Relaxed point defects in InAlN2 (Pna21)

Each is one defect in a periodic cell, named by the atoms that it adds and removes. Nearby atoms may have rearranged, and its site needn't be the most stable one. Unless it was free, the lattice is the bulk crystal's, which may come from another functional.

One interstitial H atom (Al16HIn16N32, charge +1), loosely relaxed in HSE06:
65
Lattice="-5.714 -6.6458 5.3594 5.714 -6.6458 5.3594 -5.714 6.6458 5.3594" pbc="T T T"
N -2.247 2.355 2.167
In -0.527 -0.837 2.68
N -0.331 -4.016 4.58
N -3.189 0.693 4.577
N -3.431 -2.359 4.849
N -0.593 -0.973 4.855
In -2.326 -4.156 5.344
In 3.379 -4.155 5.335
Al -5.249 -2.487 5.26
In -5.188 0.824 5.338
In -5.188 -5.837 5.351
In 0.539 -5.806 5.391
Al 0.438 -2.486 5.373
Al -2.419 -0.834 5.361
In -2.336 2.502 5.366
Al -5.281 4.16 5.371
H -6.513 -2.544 6.998
N -5.502 -2.639 7.205
N -2.512 -7.335 7.264
N 3.193 -7.336 7.255
N 0.334 -2.631 7.261
N -2.541 -0.695 7.253
N -5.365 4.023 7.257
N -5.108 -5.7 7.531
N 0.592 -5.665 7.549
N -2.293 -4.276 7.529
N -5.098 1.009 7.514
N -7.968 2.344 7.536
N -2.254 2.354 7.534
In 2.348 -9.154 8.023
In -3.373 -9.145 8.04
In -0.519 -7.467 8.024
In -0.523 -0.818 8.035
Al -6.138 2.513 8.05
Al -3.286 -5.819 8.059
Al 2.426 -5.808 8.052
Al -6.155 -4.267 8.103
Al -0.441 -4.152 8.056
In -3.334 -2.483 8.06
In -6.242 -0.661 8.129
Al -3.282 0.849 8.051
N -0.332 -10.672 9.928
N -3.187 -5.959 9.945
N -0.346 -4.009 9.939
N -8.904 0.681 9.936
N -3.2 0.684 9.934
N -6.045 -4.024 9.95
N -3.444 -9.001 10.219
N -0.581 -7.622 10.202
N -9.163 -2.356 10.215
N -3.461 -2.355 10.197
N -6.299 -0.963 10.242
N -0.599 -0.974 10.206
Al -2.412 -7.485 10.725
In -5.18 -5.842 10.724
In -2.332 -4.152 10.725
Al -5.281 -2.493 10.739
Al -8.143 -0.841 10.742
Al -2.422 -0.834 10.729
N -2.483 -7.351 12.625
N -5.365 -2.636 12.622
N -5.115 -5.687 12.89
In -3.391 -9.151 13.407
Al -3.291 -5.816 13.409
Al -6.14 -4.167 13.399

One interstitial H atom (Al16HIn16N32, charge -1), loosely relaxed in HSE06:
65
Lattice="-5.714 -6.6458 5.3594 5.714 -6.6458 5.3594 -5.714 6.6458 5.3594" pbc="T T T"
N -2.239 2.349 2.156
In -0.536 -0.823 2.636
N -0.332 -4.014 4.548
N -3.191 0.696 4.539
N -3.446 -2.354 4.812
N -0.589 -0.981 4.812
In -2.332 -4.153 5.313
In 3.385 -4.149 5.343
Al 0.454 -2.489 5.333
Al -2.422 -0.829 5.33
In -2.341 2.49 5.348
In -5.174 -5.815 5.359
In 0.518 -5.816 5.361
Al -5.263 -2.489 5.366
In -5.171 0.801 5.355
Al -5.282 4.159 5.367
N -2.528 -7.369 7.243
N 3.174 -7.331 7.248
N 0.415 -2.644 7.191
N -2.549 -0.633 7.181
N -5.336 -2.64 7.258
N -5.378 4.002 7.251
N -2.287 -4.395 7.436
N -5.122 -5.683 7.539
N 0.575 -5.642 7.531
N -5.127 0.966 7.529
N -7.987 2.346 7.514
N -2.267 2.351 7.524
In -3.381 -9.162 8.017
In 2.315 -9.153 7.996
In -0.53 -7.441 8.028
Al -3.298 -5.84 8.027
Al 2.41 -5.794 8.026
Al -6.126 -4.159 8.049
In -3.298 -2.51 8.042
In -0.571 -0.888 8.042
In -6.212 -0.836 8.032
Al -3.297 0.836 8.03
Al -6.156 2.477 8.029
Al -0.498 -4.071 8.054
H -1.499 -2.511 8.734
N -0.332 -10.659 9.935
N -3.191 -5.957 9.926
N -6.06 -4.02 9.941
N -8.909 0.674 9.907
N -3.199 0.687 9.924
N -0.31 -4.051 9.964
N -3.43 -8.998 10.178
N -0.584 -7.625 10.205
N -9.165 -2.361 10.195
N -6.316 -0.97 10.208
N -3.498 -2.352 10.266
N -0.569 -0.932 10.273
Al -2.411 -7.483 10.715
In -5.194 -5.842 10.712
In -2.329 -4.126 10.689
Al -5.304 -2.49 10.744
Al -8.143 -0.842 10.715
Al -2.426 -0.844 10.722
N -2.495 -7.34 12.601
N -5.411 -2.633 12.628
N -5.133 -5.7 12.887
In -3.361 -9.152 13.376
Al -3.298 -5.824 13.386
Al -6.153 -4.176 13.407

One interstitial H atom (Al16HIn16N32, atomic moments summing to 0.6 μB), loosely relaxed in HSE06:
65
Lattice="-5.714 -6.6458 5.3594 5.714 -6.6458 5.3594 -5.714 6.6458 5.3594" pbc="T T T"
N -2.254 2.341 2.171
In -0.521 -0.834 2.682
N -0.328 -4.01 4.58
N -3.187 0.686 4.58
N -3.437 -2.353 4.848
N -0.591 -0.978 4.855
In 3.38 -4.155 5.339
Al -5.257 -2.485 5.256
In -5.187 0.822 5.341
In -5.185 -5.835 5.352
In 0.539 -5.807 5.388
In -2.325 -4.15 5.354
Al 0.44 -2.486 5.377
Al -2.416 -0.836 5.368
In -2.337 2.5 5.366
Al -5.278 4.161 5.374
H -6.578 -2.556 6.956
N -5.556 -2.641 7.182
N -2.518 -7.332 7.264
N 3.198 -7.333 7.257
N 0.342 -2.634 7.262
N -2.532 -0.69 7.255
N -5.366 4.02 7.257
N -5.106 -5.689 7.534
N 0.599 -5.666 7.547
N -2.271 -4.29 7.532
N -5.096 1.01 7.516
N -7.962 2.343 7.537
N -2.253 2.35 7.535
In 2.348 -9.153 8.019
In -3.372 -9.147 8.042
In -0.521 -7.464 8.017
In -0.52 -0.82 8.035
Al -3.284 -5.814 8.062
Al 2.425 -5.816 8.059
Al -6.16 -4.259 8.101
Al -0.431 -4.154 8.06
In -3.345 -2.49 8.06
In -6.232 -0.678 8.123
Al -3.281 0.845 8.052
Al -6.137 2.51 8.052
N -0.331 -10.673 9.921
N -3.186 -5.962 9.945
N -6.043 -4.017 9.947
N -0.337 -4.007 9.941
N -8.901 0.683 9.937
N -3.195 0.683 9.934
N -3.445 -8.996 10.221
N -0.586 -7.62 10.192
N -9.163 -2.35 10.216
N -3.455 -2.349 10.216
N -6.303 -0.966 10.244
N -0.595 -0.976 10.209
Al -2.41 -7.484 10.73
In -5.182 -5.841 10.726
In -2.33 -4.148 10.721
Al -5.276 -2.489 10.74
Al -8.143 -0.837 10.744
Al -2.418 -0.833 10.734
N -2.483 -7.34 12.626
N -5.37 -2.638 12.619
N -5.108 -5.68 12.889
In -3.382 -9.149 13.407
Al -3.287 -5.811 13.413
Al -6.14 -4.168 13.398
